Relaxed structures: amorphous SiO2/HfO2 with an oxide layer of 50% Ti and 50% Y

Each slab has the added oxide between SiO2 below and HfO2 above. Learned potentials melted, quenched and relaxed it. DFT then relaxed only its middle, for up to 12 steps.

A slab (Hf24O110Si24Ti4Y4), relaxed in r2SCAN:
166
Lattice="10.5 0 0 0 10.5 0 0 0 29" pbc="T T F"
O 9.397 2.346 5.248
O 0.727 4.237 5.281
O 8.346 4.826 5.255
Si 9.644 3.925 5.65
O 1.41 1.772 5.718
O 10.32 10.194 5.739
O 3.377 3.662 5.925
O 6.551 6.678 5.861
Si 10.37 1.303 6.034
Si 1.814 3.294 6.128
O 2.364 9.515 6.243
Si 7.235 5.285 6.371
O 6.019 4.172 6.516
O 4.699 8.564 6.467
Si 0.819 9.331 6.694
O 4.219 6.012 6.786
Si 4.443 4.417 6.909
Si 5.361 7.169 6.853
O 0.429 7.787 7.022
O 9.6 4.135 7.237
Si 3.451 9.07 7.371
O 9.992 1.498 7.615
O 1.483 3.366 7.726
O 7.773 5.666 7.881
O 2.749 7.837 8.209
O 0.869 9.965 8.194
O 4.112 3.984 8.434
Si 0.24 4.218 8.355
Si 1.226 7.245 8.37
O 5.928 7.349 8.381
O 4.053 10.207 8.374
O 0.948 5.666 8.467
Si 10.428 0.563 8.869
Si 7.226 6.643 9.034
O 8.358 7.706 9.329
O 9.344 10.051 9.557
O 6.147 0.687 9.653
O 0.454 7.832 9.692
O 8.267 2.326 9.85
Si 4.739 10.418 9.79
O 10.299 4.02 9.877
Si 4.485 3.772 10.021
O 0.267 1.556 10.123
Si 9.514 8.521 10.084
O 6.853 5.782 10.341
O 5.854 3.061 10.42
O 4.975 9.029 10.501
O 3.59 0.694 10.617
Si 6.906 1.785 10.586
Si 9.662 2.693 10.572
O 4.455 5.272 10.678
O 3.31 3.135 11.022
O 2.997 7.418 11.349
Si 5.784 5.813 11.556
Y 2.239 5.464 11.652
Si 4.284 8.244 11.729
O 9.26 8.428 11.669
Si 3.322 1.663 11.851
O 7.29 1.307 12.043
O 9.476 3.086 12.122
O 5.568 7.3 12.094
O 8.287 5.455 12.335
O 1.903 1.446 12.575
O 0.682 6.479 12.728
O 5.665 4.97 12.945
O 4.451 1.359 13.007
Hf 9.299 7.001 13.021
O 4.038 9.241 12.993
O 1.477 3.922 13.158
Si 8.827 4.192 13.185
O 3.215 5.682 13.723
Si 1.37 2.436 13.77
Si 4.687 10.461 13.865
Y 8.203 1.147 14.028
O 7.775 3.354 14.085
O 6.302 10.162 14.092
Si 4.771 5.544 14.225
O 10.421 1.945 14.339
O 9.825 4.955 14.255
Ti 1.357 5.739 14.484
O 8.158 7.667 14.456
O 5.187 6.935 14.905
O 2.394 2.393 15.065
O 1.541 7.353 15.12
O 4.859 4.306 15.314
Ti 7.013 8.807 15.293
O 3.964 10.295 15.296
Y 3.479 8.068 15.809
O 8.26 9.983 15.836
Y 9.953 3.466 16.047
O 1.382 4.808 16.044
Hf 6.697 3.515 16.113
O 5.158 1.952 16.159
O 8.127 2.026 16.228
Ti 3.622 2.975 16.262
O 8.185 4.762 16.528
O 5.759 8.971 16.617
Hf 4.872 0.152 17.386
O 3.044 9.504 17.583
Hf 8.662 0.384 17.695
O 3.136 1.552 17.684
O 10.388 1.725 17.716
O 3.246 4.08 17.74
O 3.017 6.917 17.668
O 10.37 9.649 17.709
O 7.158 6.77 17.827
O 10.184 6.792 17.891
O 6.101 3.71 17.954
O 10.28 4.399 17.962
O 6.678 0.868 18.11
Hf 1.538 5.533 18.117
Hf 1.482 0.194 18.205
Ti 8.569 5.666 18.208
O 8.288 9.276 19
O 5.044 9.36 19.103
Hf 6.803 2.555 19.341
Hf 6.641 8.002 19.3
Hf 3.301 8.116 19.295
Hf 10.161 8.22 19.284
Hf 3.114 2.832 19.357
Hf 10.188 3.013 19.391
O 8.351 4.072 19.383
O 1.538 4.107 19.635
O 1.502 9.338 19.635
O 8.638 1.532 19.697
O 1.513 1.561 19.781
O 4.905 1.909 19.824
O 1.506 6.816 19.788
O 8.545 6.845 19.884
O 4.944 6.908 19.862
O 3.239 2.772 21.462
O 6.739 2.774 21.463
O 10.233 2.776 21.464
O 3.238 8.024 21.474
O 6.739 8.026 21.475
O 10.231 8.028 21.476
O 3.24 0.246 21.66
O 6.741 0.246 21.663
O 10.239 0.248 21.663
O 3.241 5.499 21.666
O 6.742 5.499 21.667
O 10.241 5.501 21.67
Hf 1.49 1.362 21.945
Hf 4.992 1.361 21.945
Hf 8.489 1.364 21.948
Hf 1.49 6.614 21.959
Hf 4.992 6.613 21.959
Hf 8.49 6.617 21.962
Hf 3.241 4.024 23.048
Hf 6.742 4.023 23.05
Hf 10.241 4.025 23.051
Hf 3.24 9.279 23.054
Hf 6.74 9.279 23.057
Hf 10.239 9.281 23.058
O 1.489 2.731 23.416
O 4.99 2.73 23.417
O 8.489 2.731 23.423
O 1.487 7.985 23.429
O 4.989 7.984 23.431
O 8.487 7.985 23.437
O 1.494 5.171 23.482
O 4.991 5.17 23.481
O 8.492 5.172 23.483
O 1.491 10.426 23.476
O 4.989 10.426 23.477
O 8.49 10.428 23.479

A slab (Hf24O110Si24Ti4Y4), relaxed in r2SCAN:
166
Lattice="10.5 0 0 0 10.5 0 0 0 29" pbc="T T F"
O 6.332 1.3 5.141
O 9.19 0.723 5.162
O 3.861 0.31 5.305
O 1.359 10.039 5.388
O 3.289 8.157 5.568
O 3.444 5.372 5.721
Si 7.74 1.018 5.916
Si 10.483 0.13 6.033
Si 4.929 1.329 5.995
Si 2.856 9.693 5.951
O 4.402 2.863 6.075
Si 3.821 6.833 6.347
O 5.456 6.79 6.365
O 7.414 4.981 6.634
O 1.947 3.514 6.72
Si 3.469 4.04 6.671
O 8.003 7.577 6.731
O 7.447 10.14 6.698
O 0.426 1.409 6.903
O 7.867 2.301 6.902
O 9.841 3.925 6.869
O 9.927 9.384 6.907
Si 6.879 6.454 7.059
Si 0.567 2.962 7.295
Si 8.284 3.799 7.33
Si 8.409 9.022 7.336
O 5.157 0.792 7.529
O 3.045 9.826 7.581
O 3.082 6.84 7.826
O 3.98 4.497 8.176
O 5.314 8.679 8.349
Si 4.472 10.071 8.354
O 6.716 6.516 8.678
O 0.556 2.949 8.913
O 8.104 3.951 8.922
O 8.279 9.181 8.928
Si 3.402 5.789 9.028
O 7.55 1.376 9.54
Si 5.754 7.535 9.464
Si 8.468 0.103 9.894
O 4.217 10.306 9.938
O 9.943 0.731 9.976
O 1.917 0.93 10.023
Si 7.327 2.941 9.981
O 2.217 5.398 9.968
O 4.49 6.606 9.997
Si 0.625 1.9 10.147
O 5.726 2.939 10.291
O 6.509 7.915 10.801
Si 3.084 0.38 10.96
O 9.396 5.7 10.99
O 0.731 2.896 11.377
O 7.958 3.454 11.396
O 8.018 10.007 11.361
Y 0.971 5.004 11.553
O 0.62 7.772 11.621
Y 8.844 7.753 11.641
O 3.772 1.614 11.742
Si 5.203 2.398 11.77
Si 8.427 4.878 11.988
O 2.52 9.721 11.994
O 6.26 1.228 12.244
O 7.321 5.931 12.476
Si 1.149 8.978 12.535
Y 5.523 7.076 12.621
O 10.444 10.103 12.594
O 5.07 3.668 12.727
Si 6.976 10.352 12.656
O 9.634 1.982 13.091
O 6.13 9.075 13.072
O 9.511 4.559 13.22
O 2.117 4.865 13.564
Si 9.632 0.49 13.664
O 9.182 7.784 13.729
O 8.048 0.138 13.881
Si 9.496 3.199 14.113
O 1.231 8.485 14.11
Y 4.19 3.798 14.638
O 4.614 6.284 14.61
Si 10.346 7.86 14.818
O 5.175 1.678 14.886
O 8.138 3.053 14.915
O 10.339 0.58 15.113
Ti 1.248 4.9 15.088
O 0.254 3.296 15.153
O 2.731 1.882 15.285
O 4.231 9.09 15.29
O 0.307 6.402 15.392
Hf 6.822 2.049 15.903
Ti 1.23 1.323 16.026
Ti 4.313 7.46 15.983
Hf 4.164 0.391 16.119
O 9.833 8.742 16.111
O 2.597 4.497 16.241
O 5.764 3.774 16.296
O 6.205 0.185 16.683
O 2.17 10.351 16.667
O 3.121 7.336 17.423
O 5.546 7.485 17.361
O 1.084 2.205 17.696
O 7.4 2.486 17.85
O 4.226 2.135 17.89
O 7.971 7.855 17.936
Ti 9.578 8.846 17.896
Hf 2.55 3.641 18.096
O 0.617 7.702 18.063
O 4.247 9.839 18.134
Hf 6.406 9.286 18.165
Hf 5.803 3.768 18.301
Hf 2.187 9.062 18.328
O 8.272 10.284 18.425
O 0.34 10.149 18.56
O 4.073 4.851 18.651
O 1.438 4.859 19.001
O 6.365 5.466 19.097
Hf 4.43 6.783 19.082
O 9.344 5.415 19.384
Hf 7.728 1.389 19.5
Hf 4.245 0.962 19.581
Hf 0.845 1.306 19.552
Hf 0.52 6.428 19.593
Hf 7.88 6.654 19.564
O 6.093 0.111 19.706
O 2.475 10.481 19.809
O 2.559 2.517 19.947
O 2.643 7.675 19.912
O 5.994 7.929 19.916
O 9.55 2.164 19.974
O 5.96 2.614 20.004
O 9.501 7.967 20.051
O 0.782 1.394 21.645
O 4.278 1.395 21.647
O 7.78 1.395 21.646
O 0.782 6.645 21.65
O 4.279 6.644 21.651
O 7.777 6.646 21.65
O 0.779 3.916 21.838
O 4.28 3.917 21.843
O 7.78 3.917 21.841
O 0.779 9.166 21.841
O 4.282 9.169 21.84
O 7.779 9.166 21.844
Hf 2.529 2.799 22.131
Hf 6.029 2.799 22.131
Hf 9.529 2.799 22.131
Hf 2.53 8.049 22.134
Hf 6.028 8.048 22.137
Hf 9.529 8.048 22.135
Hf 0.78 0.133 23.227
Hf 4.281 0.133 23.228
Hf 7.78 0.132 23.229
Hf 0.78 5.382 23.229
Hf 4.279 5.383 23.232
Hf 7.78 5.383 23.23
O 2.528 1.423 23.603
O 6.03 1.417 23.598
O 9.529 1.419 23.599
O 2.529 6.673 23.606
O 6.027 6.668 23.606
O 9.53 6.67 23.604
O 2.527 4.231 23.657
O 6.03 4.227 23.66
O 9.53 4.229 23.658
O 2.531 9.483 23.656
O 6.029 9.477 23.665
O 9.53 9.479 23.661

A slab (Hf24O110Si24Ti4Y4), relaxed in r2SCAN:
166
Lattice="10.5 0 0 0 10.5 0 0 0 29" pbc="T T F"
O 3.067 4.83 5.316
O 5.625 4.54 5.436
O 4.667 7.1 5.384
O 2.52 8.545 5.511
O 5.421 1.825 5.697
O 1.335 2.779 5.726
Si 4.436 5.567 5.83
O 0.04 7.7 5.846
O 4.965 9.688 5.829
O 0.708 10.421 5.769
O 9.241 5.176 5.957
Si 4.02 8.399 6.12
O 3.071 0.876 6.217
O 7.597 3.036 6.195
Si 1.106 8.886 6.229
Si 1.522 1.25 6.332
Si 5.995 3.208 6.301
Si 2.011 4.146 6.358
Si 4.64 0.647 6.463
Si 10.241 6.297 6.624
O 1.077 5.396 6.812
Si 8.636 4.002 6.926
O 4.352 5.691 7.451
O 9.753 3.099 7.667
O 2.792 3.655 7.711
O 5.402 3.393 7.825
O 3.855 8.33 7.75
O 1.115 1.322 7.877
O 1.316 8.785 7.855
O 5.012 0.699 8.047
O 9.558 6.74 8.043
O 7.817 4.798 8.082
Si 4.153 4.334 8.31
Si 10.461 2.067 8.685
Si 2.661 8.774 8.773
Si 8.626 5.834 9.012
O 9.331 0.986 9.085
O 2.876 10.303 9.277
Si 4.232 0.65 9.477
O 9.724 4.9 9.848
O 3.946 4.651 9.866
O 0.758 2.574 10.006
O 2.53 7.776 9.998
O 4.056 2.135 10.102
O 7.763 6.476 10.244
Si 8.587 1.112 10.486
O 7.689 2.447 10.496
O 4.975 10.328 10.663
O 7.811 10.287 10.871
Si 4.258 3.513 10.977
O 1.387 5.725 11.071
Si 10.476 5.057 11.263
O 5.775 3.865 11.419
Si 2.341 6.989 11.396
Si 0.474 2.269 11.562
O 9.694 1.306 11.666
Si 6.897 2.818 11.867
Si 8.132 6.654 11.856
O 8.57 8.175 12.012
O 3.735 6.642 12.071
Si 5.199 0.214 12.217
O 0.235 3.736 12.18
O 9.451 5.811 12.241
O 3.41 3.362 12.338
Si 7.835 9.549 12.297
O 6.174 1.465 12.366
O 1.424 7.872 12.407
O 1.466 1.423 12.528
O 6.182 9.384 12.633
O 7.01 6.403 12.998
O 7.83 3.201 13.074
O 3.955 0.515 13.182
Y 4.986 7.568 13.479
Ti 2.792 2.176 13.621
O 8.498 10.252 13.562
Si 1.496 8.076 14.023
O 3.067 8.549 14.273
O 0.556 9.307 14.429
Y 0.133 0.79 14.466
O 1.62 3.215 14.574
Ti 7.367 3.073 14.91
O 6.206 4.381 14.943
O 1.398 6.739 14.942
Ti 7.412 5.891 14.985
Y 0.288 4.84 15.109
O 5.315 9.519 15.072
O 2.392 0.886 15.243
O 8.7 4.436 15.171
O 6.089 1.696 15.403
O 5.837 6.931 15.353
O 8.877 6.942 15.356
Ti 3.662 9.903 15.437
Y 7.285 10.294 15.382
O 8.855 1.612 15.458
O 3.579 8.54 16.892
O 0.346 3.168 17.035
O 7.369 8.529 17.032
O 3.958 0.53 17.106
O 0.319 0.616 17.071
O 3.816 3.076 17.1
O 0.327 5.806 17.147
O 7.272 5.92 17.143
O 7.366 3.141 17.153
O 3.785 5.991 17.234
O 0.316 8.348 17.184
Hf 2.081 1.951 17.337
O 7.365 0.64 17.402
Hf 5.581 1.987 17.425
Hf 5.537 7.148 17.351
Hf 2.004 7.181 17.442
Hf 9.076 7.243 17.369
Hf 9.122 1.958 17.499
Hf 3.821 4.533 18.65
Hf 0.331 4.524 18.712
Hf 7.337 4.572 18.68
Hf 0.316 9.786 18.661
Hf 3.802 9.792 18.712
O 5.495 8.652 18.765
Hf 7.302 9.718 18.761
O 2.071 3.409 18.855
O 9.098 3.438 18.945
O 5.579 3.461 18.886
O 2.091 8.639 18.93
O 9.056 8.686 18.92
O 2.101 0.723 19.023
O 5.507 0.71 19.145
O 9.181 0.707 19.149
O 2.021 5.957 19.118
O 5.605 5.965 19.1
O 9.064 5.972 19.08
O 0.327 4.821 20.798
O 3.824 4.819 20.8
O 7.324 4.82 20.798
O 0.326 10.071 20.796
O 3.824 10.07 20.797
O 7.326 10.07 20.795
O 0.327 2.098 20.991
O 3.826 2.097 20.992
O 7.325 2.097 20.991
O 0.327 7.348 20.992
O 3.826 7.346 20.995
O 7.327 7.347 20.991
Hf 2.075 0.984 21.281
Hf 5.575 0.984 21.28
Hf 9.076 0.985 21.28
Hf 2.075 6.234 21.283
Hf 5.576 6.233 21.283
Hf 9.076 6.234 21.282
Hf 0.327 3.569 22.381
Hf 3.826 3.569 22.382
Hf 7.326 3.569 22.381
Hf 0.326 8.821 22.381
Hf 3.827 8.82 22.382
Hf 7.327 8.82 22.379
O 2.077 2.422 22.806
O 5.576 2.424 22.805
O 9.075 2.422 22.805
O 2.073 4.864 22.758
O 5.575 4.865 22.757
O 9.076 4.863 22.754
O 2.076 7.673 22.807
O 5.577 7.675 22.805
O 9.076 7.673 22.806
O 2.074 10.115 22.755
O 5.577 10.115 22.754
O 9.074 10.114 22.752

A slab (Hf24O110Si24Ti4Y4), relaxed in r2SCAN:
166
Lattice="10.5 0 0 0 10.5 0 0 0 29" pbc="T T F"
O 4.816 9.271 5.176
O 5.303 1.534 5.303
O 2.946 6.941 5.4
O 7.318 10.379 5.388
O 1.127 8.597 5.49
O 5.71 4.229 5.604
Si 5.718 0.02 5.75
O 1.994 0.681 5.82
O 5.503 6.865 5.884
Si 4.252 7.87 5.892
O 0.053 6.23 5.967
O 7.854 5.862 6.102
Si 1.434 7.113 6.085
O 9.991 10.393 6.094
Si 5.011 2.874 6.185
O 3.381 3.003 6.151
O 0.699 2.908 6.26
Si 1.025 9.971 6.319
Si 8.499 0.38 6.4
O 8.59 2.023 6.377
Si 6.28 5.552 6.391
Si 2.096 2.129 6.576
Si 9.253 5.872 6.935
Si 9.8 2.844 7.107
O 5.594 0.103 7.373
O 3.852 8.416 7.359
O 9.397 4.352 7.473
O 5.571 2.79 7.729
O 1.685 7.072 7.705
O 1.512 9.627 7.849
O 8.112 10.235 7.843
O 6.005 5.307 7.992
O 2.183 1.842 8.18
O 9.069 6.907 8.198
Si 2.499 8.381 8.241
O 10.091 1.973 8.444
Si 6.66 10.375 8.555
Si 5.738 3.947 8.868
Si 0.994 1.906 9.276
O 5.836 9.35 9.536
O 7.097 1.079 9.568
Si 9.52 7.065 9.727
O 3.146 8.759 9.717
O 4.119 0.845 9.806
O 4.431 3.61 9.82
O 7.024 3.646 9.842
O 1.175 3.433 9.903
O 10.47 5.737 9.966
O 10.345 8.365 10.035
Si 4.388 9.758 10.279
O 0.945 0.876 10.449
Si 4.282 2.198 10.684
Si 7.099 2.231 10.662
O 8.236 6.848 10.686
Si 0.653 4.613 10.769
O 5.725 2.071 11.533
Y 10.459 9.86 11.511
O 8.333 2.12 11.695
O 3.279 2.303 11.921
O 4.514 9.833 11.869
O 0.975 4.708 12.271
Si 8.076 7.22 12.257
O 8.649 8.694 12.537
O 4.416 5.336 12.596
O 6.515 6.993 12.641
Y 2.866 4.063 13.116
O 8.978 6.148 13.156
O 0.884 8.92 13.24
Si 8.613 1.791 13.287
Si 5.739 5.754 13.341
O 9.637 0.564 13.361
Y 4.613 0.77 13.521
O 6.817 4.512 13.482
O 9.255 3.149 13.926
O 7.234 1.365 14.098
Ti 8.441 4.755 14.191
Si 2 9.059 14.389
O 3 10.263 14.365
O 2.814 7.616 14.48
O 3.609 2.594 14.586
Y 9.47 9.169 14.561
O 5.451 6.12 14.938
O 7.791 7.83 15.152
O 3.023 4.983 15.344
O 1.036 9.122 15.746
Ti 3.619 6.758 15.765
O 5.494 0.255 15.887
Si 3.434 3.466 15.925
O 8.182 5.305 15.944
Ti 7.188 1.081 15.994
Ti 6.78 6.938 16.162
O 8.483 10.297 16.223
O 5.04 7.953 16.318
O 7.821 2.643 16.664
O 4.854 3.541 16.68
O 2.178 3.068 16.866
O 2.725 7.449 17.303
Hf 5.15 9.507 17.534
O 7.037 8.227 17.734
Hf 8.436 4.272 17.785
O 10.044 8.124 17.821
Hf 1.397 9.087 17.757
O 10.278 5.431 17.895
O 6.635 5.676 17.887
O 6.758 0.297 18.036
O 3.235 10.251 17.958
O 10.45 0.111 18.069
Hf 8.613 9.56 18.228
Hf 1.33 4.135 18.346
O 3.279 5.09 18.301
O 9.945 3.041 18.521
Hf 5.188 4.238 18.48
O 7.048 3.345 19.042
O 4.877 7.972 19.161
O 4.691 2.51 19.342
Hf 3.212 6.787 19.418
Hf 10.164 6.813 19.446
Hf 3.223 1.104 19.536
O 1.742 2.557 19.532
Hf 6.759 6.995 19.511
O 1.512 7.942 19.488
Hf 10.461 1.423 19.55
Hf 6.563 1.508 19.607
O 8.458 5.561 19.843
O 8.468 8.164 19.816
O 8.519 0.52 19.893
O 5.015 0.141 20.028
O 1.385 5.447 20
O 1.52 0.109 20.068
O 5.08 5.579 20.061
O 3.245 1.408 21.647
O 6.741 1.405 21.648
O 10.246 1.404 21.653
O 3.248 6.658 21.655
O 6.743 6.655 21.657
O 10.242 6.654 21.657
O 3.24 4.131 21.849
O 6.742 4.13 21.849
O 10.246 4.127 21.848
O 6.744 9.377 21.847
O 10.243 9.379 21.844
O 3.241 9.383 21.852
Hf 1.493 5.243 22.142
Hf 4.992 5.245 22.142
Hf 8.495 5.244 22.14
Hf 1.492 10.494 22.134
Hf 4.994 10.492 22.135
Hf 8.492 10.493 22.134
Hf 3.242 2.655 23.234
Hf 6.741 2.657 23.232
Hf 10.243 2.658 23.235
Hf 3.242 7.908 23.239
Hf 6.744 7.906 23.239
Hf 10.243 7.91 23.236
O 1.5 1.362 23.607
O 4.994 1.362 23.607
O 8.486 1.365 23.604
O 1.499 6.615 23.611
O 4.993 6.612 23.617
O 8.495 6.614 23.613
O 1.491 3.802 23.667
O 4.989 3.802 23.663
O 8.494 3.804 23.66
O 1.488 9.055 23.661
O 4.994 9.052 23.66
O 8.494 9.056 23.66

A slab (Hf24O110Si24Ti4Y4), relaxed in r2SCAN:
166
Lattice="10.5 0 0 0 10.5 0 0 0 29" pbc="T T F"
O 3.835 1.949 5.266
O 5.42 7.312 5.265
O 4.566 9.791 5.348
O 7.179 9.641 5.426
O 4.214 4.76 5.513
O 2.009 0.063 5.699
O 2.869 7.014 5.804
O 0.617 8.298 5.756
Si 5.799 8.831 5.831
O 9.753 10.49 5.758
Si 3.579 0.453 5.909
O 0.619 5.64 5.892
Si 4.319 6.324 6.008
O 7.817 1.751 6.115
Si 3.627 3.347 6.112
Si 8.202 0.136 6.238
O 2.006 3.444 6.29
Si 0.658 9.84 6.254
O 9.778 3.491 6.4
Si 1.352 7.005 6.352
Si 0.667 4.243 6.722
Si 8.435 2.931 7.1
O 5.976 8.555 7.424
O 3.978 0.544 7.487
O 4.425 3.103 7.508
O 7.401 4.099 7.623
O 4.625 6.351 7.611
O 8.092 10.269 7.833
O 0.725 9.852 7.863
O 1.272 7.04 7.986
Si 4.677 1.736 8.346
O 0.771 4.534 8.321
Si 5.634 7.336 8.437
O 8.822 2.155 8.467
O 6.238 1.427 8.67
Si 1.41 8.59 8.74
Si 7.788 0.97 8.881
O 6.863 6.361 8.887
Si 6.716 4.727 9.046
O 2.965 8.997 9.013
O 5.131 4.524 9.579
O 3.857 1.838 9.699
Si 1.444 4.963 9.73
O 2.798 5.966 9.833
O 5.129 7.831 9.862
Si 4.038 8.923 10.248
O 2.384 3.723 10.255
O 7.479 3.992 10.294
O 0.794 8.537 10.262
O 7.926 0.436 10.367
Si 3.726 4.696 10.397
O 4.839 10.233 10.677
O 0.313 5.52 10.756
Si 4.446 1.273 11.088
O 5.745 2.187 11.388
O 3.212 8.357 11.537
Si 6.955 3.224 11.649
Si 1.602 8.542 11.667
Si 8.332 0.695 11.91
O 9.962 0.667 11.876
O 4.009 4.768 11.996
O 3.421 1.325 12.259
O 8.085 2.273 12.289
Si 0.131 6.017 12.308
O 1.274 7.243 12.598
O 1.497 9.848 12.605
O 6.474 4.328 12.724
O 9.252 6.721 12.658
O 7.74 10.074 12.88
Si 0.412 0.463 13.13
Si 4.964 4.523 13.293
O 0.644 4.842 13.284
O 1.096 1.806 13.734
Y 8.499 8.301 13.894
O 4.903 5.948 14.102
Y 3.207 7.572 14.178
Y 3.397 1.127 14.323
O 4.55 3.303 14.292
O 4.056 9.471 14.281
O 10.154 10.146 14.313
Ti 0.679 3.525 14.546
O 9.517 3.557 15.256
O 6.926 7.732 15.419
O 5.365 1.176 15.511
O 1.869 3.927 15.75
O 6.78 4.258 15.814
O 1.824 8.083 15.769
O 9.501 8.108 15.843
Y 5.487 9.431 15.876
O 2.026 0.517 16.035
Ti 5.573 5.998 15.979
Ti 5.378 2.882 16.133
Hf 0.52 9.577 16.071
O 4.285 7.382 16.22
O 4.415 4.773 16.605
Ti 8.472 4.014 16.653
O 8.986 5.662 17.087
Hf 8.222 7.584 17.269
O 3.964 2.438 17.416
O 9.619 10.142 17.512
O 6.548 2.352 17.635
O 6.498 6.374 17.598
O 4.112 9.645 17.629
O 9.113 2.561 17.73
Hf 2.796 7.821 17.715
O 6.931 9.537 17.726
Hf 2.643 4.147 17.77
O 1.782 6.037 17.814
O 1.541 9.43 17.94
O 1.473 2.492 17.992
Hf 2.705 0.78 18.059
Hf 8.084 0.856 18.219
O 9.542 7.732 18.854
O 4.247 7.56 19.107
O 4.212 4.378 19.156
Hf 5.346 2.62 19.311
Hf 0.27 6.028 19.326
Hf 5.459 9.461 19.287
Hf 10.497 2.71 19.373
Hf 5.595 5.983 19.389
Hf 0.103 9.551 19.38
O 4.247 0.851 19.459
O 9.582 4.46 19.472
O 9.411 0.846 19.704
O 1.563 4.306 19.736
O 1.492 0.658 19.761
O 6.742 0.751 19.76
O 6.65 4.247 19.814
O 1.44 7.804 19.814
O 6.685 7.804 19.831
O 0.328 2.529 21.441
O 5.574 2.545 21.439
O 0.332 6.032 21.442
O 5.577 6.035 21.439
O 0.325 9.538 21.435
O 5.575 9.533 21.432
O 2.852 2.539 21.639
O 8.102 2.539 21.634
O 2.855 6.036 21.635
O 8.107 6.033 21.629
O 2.852 9.538 21.627
O 8.099 9.534 21.638
Hf 1.737 0.787 21.921
Hf 6.99 0.787 21.921
Hf 1.739 4.287 21.927
Hf 6.986 4.287 21.924
Hf 1.74 7.788 21.919
Hf 6.989 7.782 21.92
Hf 4.323 2.539 23.025
Hf 9.573 2.534 23.023
Hf 4.325 6.038 23.025
Hf 9.572 6.033 23.022
Hf 4.323 9.537 23.015
Hf 9.575 9.534 23.02
O 0.366 0.782 23.395
O 3.176 0.785 23.446
O 5.616 0.789 23.387
O 8.427 0.788 23.448
O 0.366 4.283 23.396
O 5.617 4.29 23.399
O 0.367 7.789 23.389
O 3.176 7.791 23.446
O 5.617 7.787 23.392
O 8.426 7.78 23.448
O 3.176 4.29 23.456
O 8.425 4.287 23.451
